Relaxed structures from a DFT study of CH3CH2CHC adsorbed on W(110)

They can include metastable forms and reference structures, such as a clean host or a free molecule. Learned potentials proposed many of the starting structures, and made any amorphous part.

A slab (C4H6W64), relaxed in rev-vdW-DF2 with the first 32 atoms held:
74
Lattice="10.9878 0 0 -3.6626 10.3594 0 0 0 25" pbc="T T F"
W 0 0 6
W 2.747 0 6
W 5.494 0 6
W 8.241 0 6
W -0.916 2.59 6
W 1.831 2.59 6
W 4.578 2.59 6
W 7.325 2.59 6
W -1.831 5.18 6
W 0.916 5.18 6
W 3.663 5.18 6
W 6.41 5.18 6
W -2.747 7.769 6
W 0 7.769 6
W 2.747 7.769 6
W 5.494 7.769 6
W 0.916 1.295 8.243
W 3.663 1.295 8.243
W 6.41 1.295 8.243
W 9.156 1.295 8.243
W 0 3.885 8.243
W 2.747 3.885 8.243
W 5.494 3.885 8.243
W 8.241 3.885 8.243
W -0.916 6.475 8.243
W 1.831 6.475 8.243
W 4.578 6.475 8.243
W 7.325 6.475 8.243
W -1.831 9.064 8.243
W 0.916 9.064 8.243
W 3.663 9.064 8.243
W 6.41 9.064 8.243
W 2.74 0.006 10.49
W 5.49 0 10.487
W 10.976 0.004 10.497
W -0.916 2.599 10.486
W 1.824 2.599 10.5
W 4.58 2.59 10.486
W 7.339 2.582 10.498
W -1.821 5.184 10.495
W 0.937 5.199 10.462
W 3.667 5.177 10.49
W 6.418 5.176 10.491
W -2.748 7.772 10.485
W -0.002 7.774 10.49
W 2.748 7.771 10.493
W 5.499 7.765 10.49
W 4.568 10.337 10.461
W 6.41 1.294 12.642
W -0.927 6.483 12.649
W 1.829 6.46 12.644
W 3.67 9.063 12.637
W 0.966 1.268 12.685
W 3.665 1.303 12.654
W 9.152 1.27 12.713
W 0.009 3.889 12.701
W 2.745 3.887 12.661
W 5.513 3.881 12.658
W 8.232 3.9 12.726
W 4.581 6.464 12.66
W 7.327 6.478 12.658
W -1.834 9.067 12.653
W 0.918 9.061 12.653
W 6.414 9.057 12.663
C 9.68 2.96 14.028
H 0.752 1.345 14.935
C 9.625 1.882 14.945
H 8.697 1.734 15.516
H 6.764 9.578 15.458
C -0.134 1.344 15.639
C 7.024 10.316 16.239
H 0.189 2.061 16.42
H -3.043 9.974 16.731
H 6.211 10.309 16.982

A slab (C4H6W64), relaxed in rev-vdW-DF2 with the first 32 atoms held:
74
Lattice="10.9878 0 0 -3.6626 10.3594 0 0 0 25" pbc="T T F"
W 0 0 6
W 2.747 0 6
W 5.494 0 6
W 8.241 0 6
W -0.916 2.59 6
W 1.831 2.59 6
W 4.578 2.59 6
W 7.325 2.59 6
W -1.831 5.18 6
W 0.916 5.18 6
W 3.663 5.18 6
W 6.41 5.18 6
W -2.747 7.769 6
W 0 7.769 6
W 2.747 7.769 6
W 5.494 7.769 6
W 0.916 1.295 8.243
W 3.663 1.295 8.243
W 6.41 1.295 8.243
W 9.156 1.295 8.243
W 0 3.885 8.243
W 2.747 3.885 8.243
W 5.494 3.885 8.243
W 8.241 3.885 8.243
W -0.916 6.475 8.243
W 1.831 6.475 8.243
W 4.578 6.475 8.243
W 7.325 6.475 8.243
W -1.831 9.064 8.243
W 0.916 9.064 8.243
W 3.663 9.064 8.243
W 6.41 9.064 8.243
W 8.234 0.008 10.491
W 1.807 2.571 10.466
W 4.574 2.586 10.493
W 7.312 2.597 10.495
W 10.065 2.592 10.493
W -1.831 5.179 10.489
W 0.922 5.175 10.5
W 3.662 5.175 10.486
W 6.402 5.184 10.499
W -2.74 7.767 10.488
W 0.012 7.757 10.495
W 2.756 7.768 10.502
W 5.508 7.793 10.452
W -3.663 10.358 10.494
W -0.914 10.352 10.489
W 1.831 10.358 10.485
W 0.902 1.294 12.649
W 3.674 1.269 12.647
W 2.712 3.818 12.647
W 7.332 6.479 12.639
W 6.407 9.063 12.632
W 6.398 1.302 12.663
W 9.155 1.302 12.661
W -0.007 3.877 12.66
W 8.215 3.892 12.66
W -0.9 6.465 12.664
W 1.808 6.52 12.734
W 4.574 6.497 12.658
W -1.833 9.066 12.655
W 0.921 9.058 12.66
W 3.656 9.097 12.667
W 5.49 3.884 12.771
C 4.051 4.819 13.974
C 3.486 5.999 14.589
H 2.336 5.984 14.697
H 3.963 8.763 15.213
H 5.143 6.629 15.789
C 4.042 6.676 15.837
C 3.57 8.11 16.024
H 2.472 8.186 16.009
H 3.742 6.073 16.715
H 3.935 8.533 16.971

A slab (C4H6W64), relaxed in rev-vdW-DF2 with the first 32 atoms held:
74
Lattice="10.9878 0 0 -3.6626 10.3594 0 0 0 25" pbc="T T F"
W 0 0 6
W 2.747 0 6
W 5.494 0 6
W 8.241 0 6
W -0.916 2.59 6
W 1.831 2.59 6
W 4.578 2.59 6
W 7.325 2.59 6
W -1.831 5.18 6
W 0.916 5.18 6
W 3.663 5.18 6
W 6.41 5.18 6
W -2.747 7.769 6
W 0 7.769 6
W 2.747 7.769 6
W 5.494 7.769 6
W 0.916 1.295 8.243
W 3.663 1.295 8.243
W 6.41 1.295 8.243
W 9.156 1.295 8.243
W 0 3.885 8.243
W 2.747 3.885 8.243
W 5.494 3.885 8.243
W 8.241 3.885 8.243
W -0.916 6.475 8.243
W 1.831 6.475 8.243
W 4.578 6.475 8.243
W 7.325 6.475 8.243
W -1.831 9.064 8.243
W 0.916 9.064 8.243
W 3.663 9.064 8.243
W 6.41 9.064 8.243
W 2.75 0.001 10.488
W 5.497 0.005 10.493
W 8.242 0.002 10.483
W -0.9 2.583 10.495
W 1.837 2.586 10.499
W 4.587 2.618 10.467
W 7.333 2.591 10.489
W -1.826 5.174 10.489
W 0.916 5.18 10.488
W 3.658 5.186 10.492
W 6.41 5.181 10.494
W 8.224 7.748 10.453
W -0.008 7.776 10.501
W 2.736 7.779 10.495
W 5.484 7.773 10.489
W -3.657 10.352 10.501
W 6.44 1.294 12.646
W 3.718 1.353 12.643
W 5.491 3.9 12.65
W -0.917 6.466 12.639
W 7.327 6.481 12.636
W 0.866 1.303 12.737
W 9.168 1.287 12.663
W 0.015 3.875 12.665
W 2.752 3.897 12.657
W 8.239 3.886 12.654
W 1.818 6.496 12.661
W 4.573 6.475 12.661
W -1.86 9.062 12.668
W 3.654 9.074 12.665
W 6.372 9.057 12.654
W 0.919 9.067 12.769
C -0.428 10.106 13.971
C -1.732 10.286 14.572
H 1.591 1.032 14.663
H -1.899 8.53 15.791
C -2.167 9.598 15.86
H -3.266 9.655 15.938
H -0.409 10.16 17.017
C -1.505 10.231 17.087
H 1.892 0.937 17.172
H -1.826 9.727 18.01

A slab (C4H6W64), relaxed in rev-vdW-DF2 with the first 32 atoms held:
74
Lattice="10.9878 0 0 -3.6626 10.3594 0 0 0 25" pbc="T T F"
W 0 0 6
W 2.747 0 6
W 5.494 0 6
W 8.241 0 6
W -0.916 2.59 6
W 1.831 2.59 6
W 4.578 2.59 6
W 7.325 2.59 6
W -1.831 5.18 6
W 0.916 5.18 6
W 3.663 5.18 6
W 6.41 5.18 6
W -2.747 7.769 6
W 0 7.769 6
W 2.747 7.769 6
W 5.494 7.769 6
W 0.916 1.295 8.243
W 3.663 1.295 8.243
W 6.41 1.295 8.243
W 9.156 1.295 8.243
W 0 3.885 8.243
W 2.747 3.885 8.243
W 5.494 3.885 8.243
W 8.241 3.885 8.243
W -0.916 6.475 8.243
W 1.831 6.475 8.243
W 4.578 6.475 8.243
W 7.325 6.475 8.243
W -1.831 9.064 8.243
W 0.916 9.064 8.243
W 3.663 9.064 8.243
W 6.41 9.064 8.243
W 2.743 0 10.487
W 8.229 0.004 10.497
W 10.981 0.006 10.49
W 1.834 2.59 10.486
W 4.592 2.582 10.498
W 7.325 2.599 10.487
W 10.065 2.599 10.499
W -1.81 5.199 10.462
W 0.921 5.177 10.49
W 3.672 5.176 10.491
W 6.42 5.184 10.495
W -2.749 7.774 10.489
W 0.001 7.771 10.493
W 2.752 7.765 10.49
W 5.494 7.772 10.485
W 1.821 10.337 10.461
W 3.664 1.294 12.642
W -0.917 6.46 12.644
W 7.314 6.483 12.649
W 0.923 9.064 12.638
W 0.919 1.303 12.653
W 6.407 1.27 12.712
W 9.208 1.268 12.686
W -0.001 3.888 12.661
W 2.766 3.881 12.658
W 5.486 3.9 12.728
W 8.251 3.89 12.699
W 1.834 6.464 12.66
W 4.581 6.478 12.658
W -1.829 9.061 12.653
W 3.667 9.056 12.663
W 6.407 9.066 12.653
C 6.932 2.961 14.028
H 9.013 1.354 14.915
C 6.892 1.879 14.942
H 5.969 1.722 15.52
H 4.046 9.582 15.459
C 8.131 1.351 15.626
C 4.317 10.324 16.232
H 8.458 2.072 16.4
H 5.249 9.988 16.708
H 3.519 10.318 16.991

A slab (C4H6W64), relaxed in rev-vdW-DF2 with the first 32 atoms held:
74
Lattice="10.9878 0 0 -3.6626 10.3594 0 0 0 25" pbc="T T F"
W 0 0 6
W 2.747 0 6
W 5.494 0 6
W 8.241 0 6
W -0.916 2.59 6
W 1.831 2.59 6
W 4.578 2.59 6
W 7.325 2.59 6
W -1.831 5.18 6
W 0.916 5.18 6
W 3.663 5.18 6
W 6.41 5.18 6
W -2.747 7.769 6
W 0 7.769 6
W 2.747 7.769 6
W 5.494 7.769 6
W 0.916 1.295 8.243
W 3.663 1.295 8.243
W 6.41 1.295 8.243
W 9.156 1.295 8.243
W 0 3.885 8.243
W 2.747 3.885 8.243
W 5.494 3.885 8.243
W 8.241 3.885 8.243
W -0.916 6.475 8.243
W 1.831 6.475 8.243
W 4.578 6.475 8.243
W 7.325 6.475 8.243
W -1.831 9.064 8.243
W 0.916 9.064 8.243
W 3.663 9.064 8.243
W 6.41 9.064 8.243
W 0.001 0.001 10.494
W 5.494 0.002 10.485
W 8.239 0.007 10.489
W 1.817 2.567 10.452
W 4.569 2.591 10.503
W 7.314 2.602 10.495
W 10.065 2.593 10.488
W -1.832 5.181 10.489
W 0.923 5.175 10.499
W 3.663 5.184 10.487
W 6.403 5.185 10.5
W -2.739 7.768 10.493
W 0.013 7.762 10.496
W 2.751 7.774 10.493
W 5.518 7.788 10.466
W -0.908 10.352 10.491
W 0.918 1.297 12.633
W -0.007 3.88 12.639
W 4.613 6.542 12.647
W 3.651 9.091 12.647
W 6.423 9.065 12.649
W 3.669 1.262 12.667
W 6.404 1.302 12.66
W 9.158 1.294 12.655
W 5.517 3.84 12.734
W 2.751 3.862 12.658
W 8.226 3.895 12.664
W -0.89 6.468 12.66
W 7.332 6.482 12.66
W -1.83 9.058 12.661
W 0.927 9.057 12.663
W 1.835 6.475 12.771
C 3.274 5.54 13.973
C 3.843 4.361 14.587
H 4.993 4.381 14.693
H 3.363 1.598 15.219
H 2.193 3.738 15.803
C 3.294 3.687 15.841
H 4.863 2.174 15.999
C 3.765 2.252 16.024
H 3.604 4.29 16.715
H 3.409 1.83 16.976
